Relaxed structures from a DFT study of N at the Σ5 (310)[001] symmetric tilt grain boundary in fcc Rh

They can include metastable forms and reference structures, such as a clean host or a free molecule. Learned potentials proposed many of the starting structures, and made any amorphous part.

A periodic cell (NRh152), relaxed in r2SCAN with the first 24 atoms held:
153
Lattice="7.6012 6.0093 0 -7.6012 6.0093 0 0 0 23.541" pbc="T T T"
Rh -1.9 2.79 0.584
Rh 1.9 2.79 0.584
Rh -1.9 8.799 0.584
Rh 1.9 8.799 0.584
Rh 0 0.885 0.99
Rh -3.801 6.894 0.99
Rh 0 6.894 0.99
Rh 3.801 6.894 0.99
Rh -5.701 5.105 1.767
Rh -1.9 5.105 1.767
Rh 1.9 5.105 1.767
Rh 5.701 5.105 1.767
Rh -1.9 2.1 21.774
Rh 1.9 2.1 21.774
Rh -1.9 8.109 21.774
Rh 1.9 8.109 21.774
Rh -3.8 3.89 22.551
Rh 0 3.889 22.551
Rh 3.8 3.89 22.551
Rh 0 9.899 22.551
Rh -5.701 5.795 22.957
Rh -1.9 5.795 22.957
Rh 1.9 5.794 22.957
Rh 5.701 5.795 22.957
Rh -3.802 3.291 2.262
Rh 0 3.293 2.259
Rh 3.8 3.288 2.265
Rh 0 9.303 2.259
Rh -5.699 7.502 2.85
Rh -1.901 7.501 2.847
Rh 1.895 7.503 2.848
Rh 5.705 7.505 2.848
Rh -3.802 5.68 3.48
Rh -0.003 5.682 3.479
Rh 3.797 5.689 3.464
Rh -0.002 11.692 3.477
Rh -1.902 3.873 4.101
Rh 1.901 3.874 4.104
Rh -1.903 9.882 4.102
Rh 1.896 9.882 4.101
Rh 0.004 2.072 4.681
Rh -3.802 8.08 4.682
Rh -0.007 8.087 4.679
Rh 3.797 8.085 4.673
Rh 5.689 6.288 5.239
Rh -5.702 6.288 5.26
Rh -1.902 6.287 5.255
Rh 1.894 6.29 5.255
Rh -3.805 4.472 5.878
Rh -0.004 4.476 5.871
Rh 3.795 4.476 5.865
Rh -0.002 10.487 5.874
Rh -1.906 2.652 6.487
Rh 1.898 2.664 6.49
Rh -1.912 8.671 6.493
Rh 1.9 8.672 6.489
Rh -0.01 0.863 7.065
Rh -3.791 6.858 7.081
Rh -0.009 6.883 7.064
Rh 3.797 6.876 7.069
Rh 1.901 5.081 7.629
Rh 5.678 5.074 7.631
Rh -5.7 5.08 7.653
Rh -1.907 5.075 7.654
Rh -0.023 3.273 8.242
Rh -3.801 3.252 8.271
Rh 3.851 3.256 8.333
Rh -0.01 9.267 8.256
Rh -5.729 7.415 8.931
Rh 1.901 7.446 8.897
Rh 5.705 7.447 8.906
Rh -1.908 7.457 8.929
Rh -0.004 5.698 9.436
Rh -3.787 5.605 9.527
Rh 3.809 5.697 9.502
Rh -0.025 11.664 9.452
N 3.106 2.49 9.974
Rh -1.881 3.817 9.966
Rh 1.805 3.901 10.027
Rh 1.884 9.824 9.96
Rh -1.835 9.886 10.001
Rh -0.007 8.07 10.787
Rh 3.801 8.084 10.796
Rh -0.031 2.056 10.862
Rh -5.807 6.043 11.199
Rh -1.783 6.06 11.187
Rh 1.886 6.187 11.184
Rh 5.706 6.179 11.197
Rh -3.769 7.686 11.525
Rh 1.892 9.267 12.347
Rh -1.904 3.271 12.355
Rh 1.854 3.31 12.407
Rh -1.851 9.325 12.37
Rh -3.797 5.15 12.781
Rh 0.001 5.177 12.845
Rh 3.799 5.188 12.783
Rh -0.006 11.18 12.842
Rh -5.704 6.965 13.517
Rh -1.908 6.975 13.508
Rh 1.896 6.952 13.537
Rh 5.698 6.958 13.54
Rh 3.797 8.755 14.039
Rh -0.012 2.753 14.064
Rh -3.791 8.797 14.058
Rh 0.007 8.754 14.061
Rh -5.693 4.548 14.636
Rh -1.911 4.554 14.64
Rh 1.905 4.555 14.667
Rh 5.7 4.553 14.659
Rh 0.006 0.351 15.264
Rh -3.799 6.36 15.254
Rh 0.001 6.358 15.273
Rh 3.801 6.357 15.269
Rh -1.901 2.151 15.886
Rh 1.906 2.15 15.886
Rh -1.901 8.158 15.886
Rh 1.904 8.159 15.886
Rh -3.8 3.941 16.463
Rh -0.003 3.945 16.471
Rh 3.803 3.94 16.483
Rh 0.004 9.952 16.468
Rh -5.698 5.732 17.04
Rh -1.904 5.732 17.042
Rh 1.904 5.732 17.055
Rh 5.7 5.733 17.051
Rh 0.001 1.527 17.661
Rh -3.801 7.534 17.663
Rh -0.001 7.538 17.663
Rh 3.8 7.538 17.667
Rh -1.899 3.332 18.285
Rh 1.9 3.331 18.287
Rh -1.899 9.342 18.286
Rh 1.9 9.34 18.284
Rh -3.801 5.118 18.86
Rh -0.001 5.122 18.863
Rh 3.798 5.126 18.869
Rh 0 11.13 18.862
Rh -5.702 6.911 19.434
Rh -1.903 6.912 19.435
Rh 1.896 6.915 19.441
Rh 5.701 6.915 19.438
Rh 0 2.706 20.065
Rh -3.801 8.715 20.064
Rh -0.002 8.716 20.066
Rh 3.801 8.716 20.065
Rh -5.7 4.515 20.691
Rh -1.899 4.516 20.691
Rh 1.9 4.516 20.693
Rh 5.702 4.517 20.692
Rh 0.001 0.302 21.277
Rh -3.801 6.311 21.276
Rh 0 6.312 21.279
Rh 3.801 6.312 21.28

A periodic cell (NRh151), relaxed in r2SCAN with the first 24 atoms held:
152
Lattice="7.6012 6.0093 0 -7.6012 6.0093 0 0 0 23.541" pbc="T T T"
Rh -1.9 2.79 0.584
Rh 1.9 2.79 0.584
Rh -1.9 8.799 0.584
Rh 1.9 8.799 0.584
Rh 0 0.885 0.99
Rh -3.801 6.894 0.99
Rh 0 6.894 0.99
Rh 3.801 6.894 0.99
Rh -5.701 5.105 1.767
Rh -1.9 5.105 1.767
Rh 1.9 5.105 1.767
Rh 5.701 5.105 1.767
Rh -1.9 2.1 21.774
Rh 1.9 2.1 21.774
Rh -1.9 8.109 21.774
Rh 1.9 8.109 21.774
Rh -3.8 3.89 22.551
Rh 0 3.889 22.551
Rh 3.8 3.89 22.551
Rh 0 9.899 22.551
Rh -5.701 5.795 22.957
Rh -1.9 5.795 22.957
Rh 1.9 5.794 22.957
Rh 5.701 5.795 22.957
Rh -3.799 3.287 2.271
Rh 0 3.286 2.272
Rh 3.801 3.291 2.265
Rh 0 9.3 2.267
Rh -5.698 7.501 2.853
Rh -1.899 7.502 2.852
Rh 1.901 7.5 2.852
Rh 5.701 7.498 2.872
Rh -3.799 5.681 3.483
Rh -0.003 5.682 3.484
Rh 3.802 5.683 3.486
Rh -0.003 11.693 3.485
Rh -1.901 3.872 4.113
Rh 1.901 3.876 4.106
Rh -1.902 9.883 4.109
Rh 1.898 9.885 4.106
Rh 0.008 2.074 4.702
Rh -3.8 8.086 4.684
Rh -0.001 8.086 4.685
Rh 3.791 8.084 4.701
Rh -5.7 6.288 5.263
Rh -1.902 6.295 5.263
Rh 1.897 6.288 5.262
Rh 5.7 6.284 5.277
Rh -3.799 4.479 5.88
Rh -0.005 4.479 5.88
Rh 3.799 4.476 5.889
Rh -0.003 10.485 5.889
Rh -1.903 2.66 6.515
Rh 1.891 2.658 6.498
Rh -1.903 8.699 6.515
Rh 1.905 8.667 6.497
Rh -0.005 0.859 7.097
Rh -3.798 6.888 7.089
Rh -0.01 6.888 7.09
Rh 3.797 6.869 7.097
Rh -5.702 5.082 7.649
Rh 1.894 5.083 7.649
Rh -1.904 5.085 7.668
Rh 5.697 5.058 7.701
Rh -3.802 3.254 8.282
Rh -0.005 3.256 8.281
Rh 3.789 3.295 8.286
Rh 0.006 9.306 8.287
Rh 5.698 7.417 8.941
Rh -5.705 7.456 8.921
Rh -1.906 7.528 8.871
Rh 1.894 7.457 8.921
Rh -3.821 5.618 9.471
Rh 0.012 5.62 9.472
Rh 3.803 5.641 9.496
Rh -0.009 11.649 9.499
Rh -1.904 3.837 9.966
Rh 1.9 3.857 9.982
Rh 1.894 9.865 9.982
Rh -0.022 2.032 10.836
Rh 3.82 8.041 10.837
Rh -3.911 8.087 10.809
N -1.902 8.073 10.784
Rh 0.106 8.086 10.812
Rh 5.696 6.012 11.144
Rh -1.905 6.145 11.224
Rh -5.699 6.165 11.184
Rh 1.893 6.164 11.184
Rh -1.902 9.455 12.163
Rh -1.904 3.291 12.341
Rh 1.881 3.273 12.359
Rh 1.914 9.282 12.36
Rh -3.817 5.156 12.8
Rh 0.005 5.156 12.801
Rh 3.768 5.173 12.777
Rh 0.022 11.181 12.778
Rh -5.703 6.959 13.523
Rh 1.895 6.959 13.523
Rh 5.698 6.958 13.471
Rh -1.903 6.983 13.552
Rh -0.011 2.749 14.028
Rh -3.779 8.778 14.007
Rh -0.027 8.779 14.008
Rh 3.805 8.758 14.03
Rh -5.703 4.552 14.632
Rh -1.902 4.555 14.627
Rh 1.896 4.552 14.632
Rh 5.698 4.551 14.617
Rh -0.008 0.352 15.238
Rh -3.8 6.37 15.248
Rh -0.004 6.371 15.249
Rh 3.805 6.361 15.237
Rh -1.902 2.148 15.86
Rh 1.911 2.158 15.864
Rh -1.902 8.174 15.877
Rh 1.89 8.167 15.865
Rh 3.804 3.949 16.448
Rh -0.007 9.958 16.449
Rh -3.802 3.943 16.453
Rh -0.001 3.942 16.454
Rh -5.704 5.736 17.027
Rh -1.903 5.736 17.032
Rh 1.898 5.736 17.027
Rh 5.698 5.742 17.034
Rh 0.004 1.532 17.643
Rh 3.794 7.541 17.643
Rh -3.802 7.542 17.653
Rh -0.002 7.542 17.653
Rh -1.901 3.332 18.27
Rh 1.9 3.337 18.274
Rh -1.901 9.348 18.281
Rh 1.897 9.346 18.273
Rh -3.804 5.124 18.851
Rh -0.001 5.123 18.85
Rh 3.797 5.124 18.853
Rh -0.002 11.134 18.853
Rh -5.703 6.916 19.427
Rh -1.903 6.917 19.428
Rh 1.896 6.916 19.427
Rh 5.698 6.916 19.422
Rh -0.002 2.707 20.056
Rh -3.802 8.717 20.059
Rh -0.001 8.717 20.059
Rh 3.798 8.717 20.057
Rh -5.701 4.518 20.686
Rh -1.9 4.518 20.683
Rh 1.901 4.518 20.686
Rh 5.7 4.519 20.688
Rh -0.001 0.302 21.271
Rh -3.801 6.312 21.271
Rh 0 6.311 21.271
Rh 3.8 6.312 21.271

A slab (Rh151), relaxed in r2SCAN with the first 24 atoms held:
151
Lattice="7.6012 6.0093 0 -7.6012 6.0093 0 0 0 35.29" pbc="T T F"
Rh -1.902 2.069 15.888
Rh 1.899 2.069 15.888
Rh -1.902 8.079 15.888
Rh 1.899 8.079 15.888
Rh -3.802 3.863 16.633
Rh -0.002 3.863 16.633
Rh 3.799 3.863 16.633
Rh -0.002 9.872 16.633
Rh -5.703 5.767 17.058
Rh -1.902 5.767 17.058
Rh 1.899 5.768 17.058
Rh 5.699 5.767 17.058
Rh -1.902 2.848 18.229
Rh 1.899 2.848 18.229
Rh -1.902 8.857 18.229
Rh 1.899 8.857 18.229
Rh -0.002 0.94 18.611
Rh -3.802 6.949 18.611
Rh -0.002 6.949 18.611
Rh 3.799 6.949 18.611
Rh -5.703 5.164 19.42
Rh -1.902 5.164 19.42
Rh 1.899 5.164 19.42
Rh 5.699 5.164 19.42
Rh -1.906 3.291 6.493
Rh 1.895 3.291 6.494
Rh -1.906 9.3 6.493
Rh 1.895 9.3 6.493
Rh -3.805 5.056 7.042
Rh -0.005 5.056 7.042
Rh 3.796 5.056 7.042
Rh -0.005 11.066 7.042
Rh -5.705 6.869 7.572
Rh -1.905 6.869 7.572
Rh 1.896 6.869 7.572
Rh 5.697 6.869 7.572
Rh -0.006 2.651 8.118
Rh -3.806 8.66 8.118
Rh -0.005 8.66 8.118
Rh 3.795 8.66 8.118
Rh -1.906 4.493 8.758
Rh 1.895 4.493 8.758
Rh -1.906 10.502 8.758
Rh 1.895 10.502 8.758
Rh -0.004 0.302 9.364
Rh -3.805 6.311 9.364
Rh -0.004 6.311 9.364
Rh 3.797 6.311 9.364
Rh -1.904 2.076 9.946
Rh 1.897 2.076 9.946
Rh -1.904 8.086 9.945
Rh 1.897 8.086 9.946
Rh -3.805 3.881 10.555
Rh -0.004 3.881 10.555
Rh 3.797 3.881 10.555
Rh -0.004 9.891 10.555
Rh -5.704 5.674 11.14
Rh -1.903 5.674 11.14
Rh 1.897 5.674 11.14
Rh 5.698 5.674 11.14
Rh -0.003 1.472 11.761
Rh -3.804 7.481 11.761
Rh -0.003 7.481 11.761
Rh 3.797 7.481 11.761
Rh -1.903 3.264 12.36
Rh 1.898 3.264 12.36
Rh -1.903 9.273 12.36
Rh 1.898 9.273 12.36
Rh -3.804 5.068 12.95
Rh -0.003 5.068 12.95
Rh 3.798 5.068 12.95
Rh -0.003 11.077 12.95
Rh -5.704 6.868 13.543
Rh -1.904 6.868 13.543
Rh 1.897 6.868 13.543
Rh 5.697 6.868 13.543
Rh -0.003 2.662 14.161
Rh -3.803 8.671 14.161
Rh -0.003 8.671 14.161
Rh 3.798 8.671 14.161
Rh -1.902 4.473 14.778
Rh 1.898 4.473 14.779
Rh -1.902 10.483 14.778
Rh 1.899 10.483 14.779
Rh -0.001 0.261 15.371
Rh -3.802 6.271 15.372
Rh -0.001 6.271 15.372
Rh 3.799 6.271 15.371
Rh -3.802 3.357 19.916
Rh -0.001 3.357 19.915
Rh 3.799 3.354 19.917
Rh -0.001 9.364 19.917
Rh -1.902 1.558 20.497
Rh 1.899 1.559 20.495
Rh -1.902 7.572 20.496
Rh 1.899 7.568 20.495
Rh -3.803 5.759 21.124
Rh -0.003 5.759 21.125
Rh 3.799 5.756 21.126
Rh -0.004 11.766 21.125
Rh -1.904 3.952 21.744
Rh 1.898 3.951 21.745
Rh 1.897 9.96 21.746
Rh -1.904 9.956 21.768
Rh -0.002 2.151 22.33
Rh -3.803 8.159 22.338
Rh -0.003 8.159 22.337
Rh 3.797 8.16 22.329
Rh -5.7 6.362 22.92
Rh -1.902 6.36 22.92
Rh 1.894 6.362 22.92
Rh 5.698 6.356 22.921
Rh -3.803 4.566 23.521
Rh -0.005 4.566 23.522
Rh 3.785 4.567 23.541
Rh 0.01 10.577 23.54
Rh -1.903 2.758 24.137
Rh 1.899 2.757 24.147
Rh -1.903 8.766 24.144
Rh 1.895 8.767 24.147
Rh 0 0.969 24.726
Rh -3.797 6.972 24.739
Rh -0.012 6.972 24.739
Rh 3.793 6.978 24.726
Rh -5.699 5.172 25.333
Rh -1.905 5.182 25.346
Rh 1.893 5.173 25.332
Rh 5.696 5.178 25.336
Rh -3.799 3.399 25.914
Rh -0.01 3.399 25.914
Rh 3.802 3.385 25.927
Rh -0.011 9.395 25.927
Rh -1.905 1.567 26.516
Rh 1.895 1.577 26.519
Rh 1.896 7.586 26.519
Rh -1.905 7.564 26.581
Rh 3.801 5.736 27.157
Rh -3.776 5.76 27.168
Rh -0.035 5.76 27.169
Rh -0.01 11.746 27.159
Rh -1.905 3.933 27.66
Rh 1.868 3.964 27.709
Rh -1.902 9.946 27.705
Rh 1.924 9.972 27.708
Rh -0.002 2.135 28.232
Rh 3.794 8.145 28.233
Rh -3.834 8.162 28.229
Rh 0.024 8.164 28.23
Rh -5.7 6.378 28.769
Rh 1.89 6.378 28.769
Rh 5.695 6.383 28.788

A slab (NRh151), relaxed in r2SCAN with the first 24 atoms held:
152
Lattice="7.6012 6.0093 0 -7.6012 6.0093 0 0 0 35.29" pbc="T T F"
Rh -1.902 2.07 15.888
Rh 1.899 2.069 15.888
Rh -1.902 8.079 15.888
Rh 1.899 8.079 15.888
Rh -3.802 3.863 16.633
Rh -0.002 3.863 16.633
Rh 3.799 3.863 16.633
Rh -0.002 9.872 16.633
Rh -5.702 5.768 17.058
Rh -1.902 5.768 17.058
Rh 1.899 5.768 17.058
Rh 5.699 5.768 17.058
Rh -1.902 2.848 18.229
Rh 1.899 2.848 18.229
Rh -1.902 8.857 18.229
Rh 1.899 8.857 18.229
Rh -0.002 0.94 18.611
Rh -3.802 6.949 18.611
Rh -0.002 6.949 18.611
Rh 3.799 6.949 18.611
Rh -5.702 5.164 19.42
Rh -1.902 5.164 19.42
Rh 1.899 5.164 19.42
Rh 5.699 5.164 19.42
Rh -1.906 3.29 6.495
Rh 1.895 3.29 6.495
Rh -1.906 9.3 6.495
Rh 1.895 9.3 6.495
Rh -3.805 5.056 7.043
Rh -0.005 5.056 7.043
Rh 3.796 5.056 7.043
Rh -0.005 11.065 7.043
Rh -5.705 6.869 7.573
Rh -1.905 6.869 7.573
Rh 1.896 6.869 7.573
Rh 5.697 6.869 7.573
Rh -0.005 2.651 8.12
Rh -3.806 8.66 8.119
Rh -0.005 8.66 8.119
Rh 3.795 8.66 8.119
Rh -1.906 4.493 8.759
Rh 1.895 4.493 8.759
Rh -1.906 10.502 8.759
Rh 1.895 10.502 8.759
Rh -0.004 0.301 9.365
Rh -3.805 6.311 9.365
Rh -0.004 6.311 9.365
Rh 3.797 6.311 9.365
Rh -1.904 2.076 9.947
Rh 1.897 2.076 9.947
Rh -1.904 8.085 9.946
Rh 1.897 8.086 9.947
Rh -3.805 3.881 10.556
Rh -0.004 3.881 10.556
Rh 3.797 3.881 10.556
Rh -0.004 9.89 10.556
Rh -5.704 5.674 11.141
Rh -1.903 5.674 11.141
Rh 1.897 5.674 11.141
Rh 5.698 5.674 11.141
Rh -0.003 1.471 11.762
Rh -3.804 7.481 11.762
Rh -0.003 7.481 11.762
Rh 3.797 7.481 11.762
Rh -1.903 3.264 12.361
Rh 1.898 3.264 12.361
Rh -1.903 9.273 12.361
Rh 1.898 9.273 12.361
Rh -3.803 5.068 12.951
Rh -0.003 5.068 12.951
Rh 3.798 5.067 12.951
Rh -0.003 11.077 12.951
Rh -5.704 6.868 13.543
Rh -1.904 6.868 13.543
Rh 1.897 6.868 13.543
Rh 5.697 6.868 13.543
Rh -0.003 2.662 14.162
Rh -3.804 8.671 14.162
Rh -0.003 8.671 14.162
Rh 3.798 8.671 14.161
Rh -1.902 4.473 14.779
Rh 1.898 4.473 14.779
Rh -1.902 10.483 14.779
Rh 1.899 10.482 14.779
Rh -0.001 0.261 15.372
Rh -3.802 6.271 15.372
Rh -0.001 6.271 15.372
Rh 3.799 6.27 15.372
Rh -3.802 3.357 19.916
Rh -0.001 3.356 19.916
Rh 3.798 3.353 19.918
Rh 0.001 9.362 19.917
Rh -1.902 1.559 20.496
Rh 1.898 1.557 20.494
Rh -1.902 7.572 20.496
Rh 1.9 7.566 20.494
Rh -3.801 5.758 21.123
Rh -0.005 5.758 21.123
Rh 3.801 5.754 21.13
Rh -0.006 11.764 21.129
Rh -1.904 3.952 21.743
Rh 1.897 3.952 21.745
Rh 1.897 9.961 21.746
Rh -1.904 9.953 21.765
Rh 0.001 2.153 22.331
Rh -3.802 8.157 22.336
Rh -0.005 8.157 22.336
Rh 3.794 8.162 22.33
Rh -5.696 6.362 22.918
Rh -1.902 6.359 22.924
Rh 1.891 6.362 22.919
Rh 5.699 6.359 22.918
Rh -3.803 4.565 23.52
Rh -0.004 4.565 23.52
Rh 3.785 4.568 23.538
Rh 0.009 10.578 23.536
Rh 1.899 2.746 24.143
Rh -1.905 2.762 24.136
Rh 1.895 8.756 24.144
Rh -1.904 8.775 24.154
Rh -0.008 0.969 24.717
Rh 3.801 6.977 24.716
Rh -3.789 6.974 24.75
Rh -0.019 6.973 24.75
Rh -5.7 5.177 25.326
Rh 1.892 5.178 25.327
Rh 5.697 5.163 25.342
Rh -1.903 5.175 25.363
Rh -3.806 3.386 25.911
Rh -0.003 3.386 25.91
Rh 3.774 3.401 25.908
Rh 0.018 9.412 25.908
Rh -1.905 1.563 26.503
Rh 1.912 1.577 26.526
Rh 1.877 7.587 26.527
Rh -1.905 7.536 26.557
Rh 3.794 5.751 27.149
Rh -0.003 11.76 27.149
Rh -3.813 5.709 27.166
Rh 0.003 5.71 27.165
Rh -1.905 3.918 27.659
Rh 1.889 3.948 27.709
Rh 1.903 9.958 27.709
Rh -1.906 10.066 27.792
Rh 0.007 2.146 28.233
Rh 3.783 8.155 28.233
Rh -3.844 8.125 28.331
Rh 0.034 8.127 28.333
N -1.905 8.277 28.439
Rh -5.711 6.367 28.784
Rh 1.9 6.365 28.784
Rh 5.696 6.462 28.805

A slab (NRh152), relaxed in r2SCAN with the first 24 atoms held:
153
Lattice="7.6012 6.0093 0 -7.6012 6.0093 0 0 0 35.29" pbc="T T F"
Rh -1.902 2.07 15.888
Rh 1.899 2.069 15.888
Rh -1.902 8.079 15.888
Rh 1.899 8.079 15.888
Rh -3.802 3.863 16.633
Rh -0.002 3.863 16.633
Rh 3.799 3.863 16.633
Rh -0.002 9.872 16.633
Rh -5.702 5.768 17.058
Rh -1.902 5.768 17.058
Rh 1.899 5.768 17.058
Rh 5.699 5.768 17.058
Rh -1.902 2.848 18.229
Rh 1.899 2.848 18.229
Rh -1.902 8.857 18.229
Rh 1.899 8.857 18.229
Rh -0.002 0.94 18.611
Rh -3.802 6.949 18.611
Rh -0.002 6.949 18.611
Rh 3.799 6.949 18.611
Rh -5.702 5.164 19.42
Rh -1.902 5.164 19.42
Rh 1.899 5.164 19.42
Rh 5.699 5.164 19.42
Rh -1.905 3.291 6.494
Rh 1.895 3.291 6.494
Rh -1.906 9.3 6.494
Rh 1.895 9.3 6.494
Rh -3.805 5.057 7.043
Rh -0.005 5.057 7.043
Rh 3.796 5.057 7.043
Rh -0.005 11.066 7.043
Rh -5.705 6.87 7.573
Rh -1.905 6.87 7.573
Rh 1.896 6.87 7.573
Rh 5.697 6.87 7.573
Rh -0.005 2.651 8.119
Rh -3.806 8.661 8.119
Rh -0.005 8.661 8.119
Rh 3.795 8.661 8.119
Rh -1.905 4.493 8.759
Rh 1.895 4.493 8.759
Rh -1.905 10.503 8.759
Rh 1.895 10.503 8.759
Rh -0.004 0.302 9.365
Rh -3.804 6.311 9.365
Rh -0.004 6.311 9.365
Rh 3.797 6.311 9.365
Rh -1.904 2.077 9.946
Rh 1.897 2.077 9.946
Rh -1.904 8.086 9.946
Rh 1.897 8.086 9.946
Rh -3.804 3.882 10.555
Rh -0.004 3.882 10.555
Rh 3.797 3.882 10.555
Rh -0.004 9.891 10.555
Rh -5.704 5.674 11.141
Rh -1.903 5.674 11.141
Rh 1.897 5.674 11.141
Rh 5.698 5.674 11.141
Rh -0.003 1.472 11.762
Rh -3.804 7.481 11.762
Rh -0.003 7.481 11.761
Rh 3.798 7.481 11.762
Rh -1.902 3.264 12.361
Rh 1.898 3.264 12.361
Rh -1.902 9.273 12.361
Rh 1.898 9.273 12.361
Rh -3.803 5.068 12.95
Rh -0.003 5.068 12.95
Rh 3.798 5.068 12.95
Rh -0.003 11.077 12.95
Rh -5.704 6.869 13.543
Rh -1.904 6.869 13.543
Rh 1.897 6.868 13.543
Rh 5.697 6.868 13.543
Rh -0.003 2.662 14.161
Rh -3.803 8.672 14.161
Rh -0.003 8.672 14.161
Rh 3.798 8.672 14.161
Rh -1.902 4.473 14.779
Rh 1.899 4.473 14.779
Rh -1.902 10.483 14.779
Rh 1.899 10.483 14.779
Rh -0.001 0.261 15.371
Rh -3.802 6.271 15.371
Rh -0.001 6.271 15.372
Rh 3.8 6.271 15.372
Rh -3.801 3.355 19.916
Rh -0.001 3.355 19.917
Rh 3.8 3.355 19.915
Rh -0.001 9.365 19.918
Rh -1.904 1.56 20.496
Rh 1.901 1.56 20.496
Rh -1.902 7.569 20.497
Rh 1.899 7.568 20.497
Rh -3.804 5.757 21.127
Rh -0.002 5.756 21.127
Rh 3.799 5.756 21.127
Rh -0.003 11.77 21.123
Rh -1.903 3.951 21.747
Rh 1.896 3.951 21.747
Rh -1.9 9.962 21.752
Rh 1.893 9.96 21.751
Rh -0.003 2.151 22.332
Rh -3.8 8.163 22.333
Rh -0.003 8.157 22.331
Rh 3.794 8.163 22.334
Rh -5.698 6.363 22.923
Rh -1.901 6.358 22.922
Rh 1.896 6.358 22.923
Rh 5.694 6.363 22.924
Rh -3.801 4.566 23.526
Rh -0.003 4.563 23.529
Rh 3.794 4.566 23.526
Rh -0.002 10.583 23.527
Rh -1.902 2.756 24.145
Rh 1.897 2.755 24.144
Rh -1.902 8.768 24.148
Rh 1.896 8.768 24.148
Rh -0.005 0.968 24.733
Rh -3.801 6.97 24.729
Rh -0.005 6.983 24.741
Rh 3.794 6.971 24.729
Rh -5.711 5.174 25.327
Rh -1.893 5.173 25.346
Rh 1.885 5.174 25.347
Rh 5.703 5.173 25.327
Rh -3.797 3.403 25.915
Rh -0.002 3.377 25.938
Rh 3.788 3.403 25.916
Rh -0.004 9.391 25.928
Rh -1.908 1.561 26.528
Rh 1.898 1.56 26.529
Rh -1.919 7.604 26.52
Rh 1.909 7.605 26.521
Rh -0.006 5.737 27.138
Rh -3.778 5.747 27.168
Rh 3.766 5.747 27.169
Rh -0.004 11.744 27.169
Rh -1.924 3.914 27.708
Rh 1.914 3.915 27.708
Rh -1.952 9.987 27.709
Rh 1.943 9.986 27.708
Rh -0.006 2.119 28.25
Rh -3.797 8.143 28.241
Rh 3.788 8.145 28.242
Rh -0.006 8.39 28.353
Rh -5.689 6.377 28.798
Rh 5.68 6.378 28.797
Rh -1.929 6.396 28.88
Rh 1.917 6.397 28.879
N -0.006 6.591 28.957
